Relaxed structures: amorphous In47Zn31Ga22 oxide

A learned potential made each cell by melting and quenching, and DFT then relaxed it at 0 K.

A cell of the glass, with its volume free (Ga9In21O59Zn14), relaxed in r2SCAN+rVV10:
103
Lattice="10.9019 0 0 0 10.9019 0 0 0 10.9019" pbc="T T T"
Zn 9.666 10.064 0.073
Zn 10.049 2.343 0.619
Ga 1.976 3.142 0.637
O 10.079 8.212 0.595
Zn 7.253 0.951 0.776
O 2.848 1.515 1.055
O 5.687 1.927 1.114
O 3.092 4.534 1.149
In 8.254 6.566 1.063
O 7.249 4.653 1.247
O 5.402 9.29 1.175
Zn 5.311 4.95 1.332
O 2.353 8.571 1.333
Zn 4.259 7.773 1.384
O 10.475 0.431 1.459
O 0.694 2.991 2.049
In 0.633 7.313 1.979
Zn 1.362 1.094 2.296
O 8.994 2.634 2.441
O 7.704 0.014 2.455
O 9.787 6.154 2.49
O 4.594 6.349 2.569
O 7.338 7.565 2.64
Zn 6.59 9.333 2.716
Ga 9.288 0.839 2.835
In 4.582 1.745 2.944
O 5.129 3.818 2.977
Zn 2.638 9.559 3.017
In 7.14 3.408 3.078
In 10.358 4.254 3.187
In 3.142 4.647 3.248
O 1.334 5.724 3.364
O 4.095 10.728 3.402
O 1.034 8.547 3.658
O 2.923 2.675 3.871
O 1.332 0.339 4.074
In 8.429 6.851 4.239
O 8.288 4.624 4.273
Ga 5.052 6.796 4.342
O 3.796 8.2 4.389
O 6.376 1.829 4.467
Zn 2.099 7.14 4.624
O 9.408 0.618 4.674
Zn 7.462 0.247 4.885
O 6.451 9.492 4.901
In 10.847 9.893 4.86
O 10.887 3.363 5.019
O 3.662 5.662 5.075
O 9.337 8.507 5.099
In 1.701 2.012 5.324
In 4.472 10 5.292
O 6.549 6.591 5.366
Zn 9.637 2.121 6.046
O 9.4 6.035 6.109
In 7.503 4.821 6.297
In 0.314 4.967 6.325
O 1.158 6.843 6.306
O 4.315 0.872 6.584
O 5.491 4.002 6.615
Ga 3.81 4.663 6.618
O 2.274 3.623 6.707
In 6.085 2.015 6.773
Ga 9.987 7.78 6.787
Zn 7.036 9.054 6.802
O 0.38 1.311 6.879
O 0.295 9.312 6.85
O 3.23 9.418 6.896
O 7.329 0.2 7.031
O 8.137 2.842 6.961
In 2.38 7.757 7.683
O 8.461 8.257 7.774
O 3.58 5.99 7.992
Ga 3.663 10.802 8.024
O 10.795 4.06 8.083
Ga 0.593 10.586 8.15
O 5.665 8.573 8.168
O 7.282 5.478 8.3
In 1.37 2.611 8.46
O 10.399 6.804 8.542
O 2.114 0.673 8.692
In 8.221 0.973 8.77
In 5.553 6.617 8.871
Ga 8.512 6.799 8.947
O 6.122 2.162 9.022
O 1.586 8.99 9.194
O 10.136 0.128 9.286
O 3.009 3.252 9.702
Ga 10.742 4.982 9.683
O 4.36 10.602 9.747
In 7.206 3.944 10.023
Zn 0.314 7.802 9.998
In 3.167 5.429 10.14
In 6.127 9.255 10.137
O 5.3 4.959 10.227
O 9.041 5.355 10.288
O 4.005 7.445 10.273
O 7.259 7.402 10.274
In 4.442 1.796 10.362
O 0.464 3.228 10.383
O 7.754 10.498 10.375
O 8.421 2.271 10.465
O 1.156 6.035 10.544
Zn 3.004 9.292 10.538

A cell of the glass, with its volume free (Ga9In21O59Zn14), relaxed in r2SCAN+rVV10:
103
Lattice="11.038 0 0 0 11.038 0 0 0 11.038" pbc="T T T"
O 10.879 6.569 0.039
Zn 3.452 10.052 0.045
In 5.155 2.858 0.084
Zn 5.789 6.565 0.127
O 10.924 1.989 0.179
Ga 6.552 10.596 0.324
O 3.304 3.24 1.007
O 5.572 4.706 1.028
In 1.729 1.991 1.13
O 9.066 4.321 1.082
O 5.623 0.986 1.177
Zn 9.534 10.529 1.433
Ga 9.659 2.62 1.508
Zn 1.243 8.945 1.472
O 7.652 9.672 1.541
O 8.573 1.164 1.568
In 9.963 6.132 1.76
O 3.084 9.521 1.883
O 5.811 7.119 1.998
In 3.682 4.871 2.152
O 2.791 6.681 2.336
Zn 4.164 7.968 2.645
O 0.129 10.363 2.592
In 6.779 5.117 2.683
O 8.252 6.79 2.675
O 0.344 7.708 2.654
Ga 7.015 8.406 2.722
In 6.888 1.27 2.841
O 11.028 2.587 2.764
O 2.474 1.29 2.975
O 7.585 3.204 3.209
O 5.398 9.367 3.4
In 3.824 10.769 3.376
Ga 1.361 6.292 3.519
Zn 0.553 0.939 3.732
O 2.09 4.492 3.705
O 4.884 4.249 3.752
O 10.547 5.547 3.752
O 4.957 1.267 4.274
In 0.586 9.139 4.359
O 7.685 0.454 4.533
In 3.33 2.717 4.479
In 0.282 3.742 4.578
O 7.609 8.464 4.584
O 7.225 5.335 4.83
In 8.897 6.698 4.794
Ga 7.825 3.528 5
O 4.71 7.056 4.952
O 2.605 9.784 4.983
O 1.4 7.203 5.166
O 1.353 2.08 5.313
Zn 5.819 8.622 5.298
O 10.804 10.981 5.349
O 10.097 8.303 5.54
In 8.86 10.049 5.468
O 9.51 3.426 5.574
In 5.201 5.114 5.684
In 6.2 0.794 6.002
In 3.127 7.623 6.119
O 6.718 2.802 6.252
O 3.916 3.511 6.331
O 5.05 10.066 6.333
O 0.723 4.744 6.609
Ga 3.226 10.393 6.69
Ga 0.562 0.992 6.793
O 9.29 5.961 6.802
Zn 0.136 6.787 6.764
O 7.756 10.599 7.139
Ga 10.068 4.092 7.241
O 2.405 0.801 7.394
O 3.599 6.016 7.366
O 10.581 2.272 7.689
In 2.539 4.197 7.742
O 6.219 5.212 7.655
O 6.18 7.919 7.816
O 3.072 8.884 7.758
O 5.278 0.972 8.043
In 5.976 3.092 8.166
In 7.982 6.763 8.245
O 0.057 10.741 8.189
Ga 5.085 6.502 8.42
In 5.996 9.973 8.447
O 0.927 6.994 8.554
O 9.17 8.416 8.613
In 9.133 10.548 8.811
Zn 3.479 1.422 8.902
O 9.684 4.425 9.06
O 4.151 3.228 9.2
Zn 2.66 7.723 9.333
O 1.467 3.876 9.448
Zn 10.912 2.708 9.493
Zn 0.362 5.387 9.68
O 7.413 10.899 9.796
In 10.79 8.226 9.858
Zn 0.919 10.878 9.914
O 6.922 3.006 9.998
O 4.235 6.783 10.002
O 7.393 6.234 10.151
Zn 8.149 4.44 10.369
O 5.176 9.694 10.429
O 2.531 0.719 10.543
O 1.727 8.986 10.561
O 10.263 10.095 10.717

A cell of the glass, with its volume free (Ga10In20O58Zn13), relaxed in r2SCAN+rVV10:
101
Lattice="10.8004 0 0 0 10.8004 0 0 0 10.8004" pbc="T T T"
In 6.709 9.907 0.007
O 8.412 6.255 0.53
O 5.925 1.002 0.818
In 1.85 5.223 0.867
Ga 3.846 7.951 1.006
O 1.35 3.137 1.146
Zn 10.098 3.292 1.215
O 5.252 6.651 1.281
O 4.98 9.363 1.261
O 2.807 0.789 1.622
Zn 6.586 2.679 1.566
O 7.733 9.094 1.643
O 10.608 10.116 1.648
Ga 4.594 0.32 1.908
Zn 9.533 8.525 1.898
O 10.713 5.171 1.979
O 8.191 3.753 2.088
O 2.412 8.399 2.119
Zn 6.356 8.049 2.511
Zn 1.607 10.085 2.511
In 8.683 5.735 2.633
Zn 9.347 0.307 2.737
O 2.728 5.707 2.714
O 10.313 2.034 2.755
O 5.044 3.283 2.822
In 1.637 2.135 2.916
In 4.89 5.375 2.96
O 7.668 1.231 3.085
O 9.755 7.394 3.407
O 6.833 6.243 3.466
Ga 2.788 7.491 3.721
O 4.867 0.258 3.769
O 4.624 7.408 3.789
In 8.749 2.919 3.939
In 0.783 5.239 3.887
O 1.559 0.502 4.209
O 1.752 3.499 4.464
O 6.887 8.749 4.501
In 6.865 10.795 4.473
Ga 5.072 2.976 4.638
O 9.33 10.161 4.558
O 9.636 4.81 4.662
O 2.34 8.971 4.767
Zn 3.363 10.659 4.999
Ga 5.95 7.244 5.112
In 8.841 8.198 5.146
O 6.881 3.068 5.228
O 4.844 4.861 5.201
O 2.014 6.382 5.156
In 10.786 0.392 5.64
O 9.457 2.007 5.671
O 3.983 1.993 5.761
O 7.397 6.498 6.16
In 1.413 8.077 6.332
In 2.172 3.031 6.406
Zn 3.563 5.993 6.448
O 10.261 7.279 6.424
O 6.907 0.618 6.495
O 4.841 7.493 6.642
Ga 7.929 2.243 6.682
In 6.345 4.677 6.715
In 9.63 5.29 6.753
O 3.636 10.304 6.985
O 0.985 1.524 7.166
O 8.151 8.982 7.208
O 0.444 9.738 7.248
In 4.914 1.1 7.549
O 8.207 3.976 7.465
O 3.26 4.396 7.491
O 0.339 4.012 7.674
O 6.009 2.81 7.978
O 2.136 7.018 7.961
Zn 7.103 7.273 7.966
Ga 7.75 10.599 8.099
O 8.716 1.552 8.334
In 4.597 8.791 8.284
In 1.997 0.077 8.416
In 9.788 8.409 8.377
O 5.774 5.55 8.546
Ga 10.486 2.412 8.58
O 8.937 6.422 8.613
Zn 1.772 5.051 8.67
O 5.982 10.504 8.803
O 3.405 1.671 8.992
In 4.596 3.79 9.22
Zn 7.664 3.207 9.354
O 2.955 9.3 9.49
O 6.191 8.01 9.579
Ga 1.785 7.771 9.659
O 8.623 10.001 9.707
O 0.585 1.189 9.765
O 0.238 8.706 9.964
O 9.56 3.604 10.061
Ga 9.63 5.542 10.126
O 0.614 5.942 10.053
O 2.852 4.117 10.167
In 6.464 6.05 10.512
Zn 2.351 2.112 10.636
O 6.307 3.861 10.643
Zn 10.363 10.504 10.55
O 2.98 6.838 10.678

A cell of the glass, with its volume free (Ga9In19O55Zn13), relaxed in r2SCAN+rVV10:
96
Lattice="10.731 0 0 0 10.731 0 0 0 10.731" pbc="T T T"
In 3.196 3.197 0.055
O 7.686 5.581 0.194
O 9.769 2.786 0.346
Zn 2.986 7.392 0.54
O 0.891 0.323 0.849
Zn 0.047 4.302 0.81
O 4.881 6.675 0.906
O 7.035 8.52 0.904
O 8.362 0.227 1.095
O 3.516 9.325 1.124
In 5.995 4.765 1.297
Ga 6.632 0.775 1.536
Zn 10.046 1.261 1.456
O 1.855 3.853 1.49
O 3.585 1.546 1.625
O 9.749 7.529 1.742
Zn 8.705 5.896 1.972
Zn 8.711 9.127 1.961
In 5.252 8.511 2.058
O 2.248 6.715 2.198
In 2.203 10.561 2.342
O 6.401 2.448 2.358
O 10.366 5.038 2.576
Ga 2.642 5.017 2.708
O 5.768 10.431 2.744
O 4.417 4.384 2.788
Ga 4.563 2.465 2.871
O 7.183 5.228 2.943
O 9.549 1.946 3.235
In 0.544 7.355 3.223
O 0.595 9.5 3.256
In 0.3 3.442 3.784
O 8.511 9.74 3.75
O 4.94 7.639 3.937
O 1.259 1.494 4.026
In 7.826 2.913 3.962
O 3.292 10.233 4.158
O 1.94 4.641 4.399
Zn 6.67 10.316 4.38
In 10.246 0.124 4.46
In 5.765 5.678 4.518
O 4.131 2.163 4.62
O 10.027 6.941 4.924
O 1.997 7.635 4.891
Ga 3.586 8.554 4.861
Ga 2.725 1.054 5
O 9.372 4.016 5.102
Zn 8.513 8.312 5.087
O 7.183 1.254 5.248
O 6.499 3.882 5.214
O 7.366 6.667 5.616
Zn 2.575 5.912 5.737
Ga 8.939 5.708 5.779
O 6.965 9.282 5.998
In 5.564 2.269 6.118
O 9.73 1.302 6.16
O 4.479 5.933 6.229
Zn 0.494 7.999 6.23
O 9.922 9.388 6.181
O 4.116 8.858 6.618
O 2.642 0.862 6.804
In 8.246 10.701 6.867
In 9.616 3.122 7.024
In 5.98 7.693 7.079
O 1.6 6.773 7.319
O 9.538 5.314 7.506
O 5.53 0.647 7.567
O 0.91 3.341 7.615
Ga 3.967 10.461 7.582
O 5.062 3.206 7.837
Ga 1.725 1.769 8.188
In 4.647 5.099 8.312
O 6.775 5.837 8.429
In 0.939 5.247 8.544
Zn 2.816 7.87 8.461
O 0.264 0.812 8.733
O 8.202 3.264 8.663
O 6.851 8.638 8.73
O 8.034 0.746 8.773
O 4.536 7.125 8.803
O 2.992 9.791 9.01
In 6.242 2.087 9.141
Ga 8.371 5.079 9.158
O 2.79 4.791 9.405
O 3.022 1.636 9.5
Zn 9.51 1.807 9.53
O 9.726 9.006 9.881
In 0.895 9.898 9.855
O 10.206 5.478 10.017
In 7.817 9.845 10.042
In 6.31 7.153 10.097
O 1.512 7.789 10.079
O 5.275 3.601 10.501
Zn 3.894 0.137 10.603
O 5.857 0.565 10.586
Zn 10.353 7.346 10.602
